Relaxed crystal structures

ThI2Br2 (I41md), relaxed in r2SCAN+rVV10:
{"group": "I4_1md", "cell": {"a": 9.356, "c": 8.301}, "sites": [["Th", "4a", 0, 0, 0], ["I", "8b", 0, 0.1865, 0.3495], ["Br", "8b", 0, 0.3095, -0.0566]]}

ThCl4 (I422), relaxed in r2SCAN+rVV10:
{"group": "I422", "cell": {"a": 6.423, "c": 6.086}, "sites": [["Th", "2a", 0, 0, 0], ["Cl", "8j", 0.178, 0.678, 0.25]]}

ThI2Br2 (P4bm), relaxed in r2SCAN+rVV10:
{"group": "P4bm", "cell": {"a": 7.127, "c": 7.009}, "sites": [["Th", "2a", 0, 0, 0], ["I", "4c", 0.1805, 0.6805, 0.2612], ["Br", "4c", 0.3184, 0.8184, -0.2153]]}
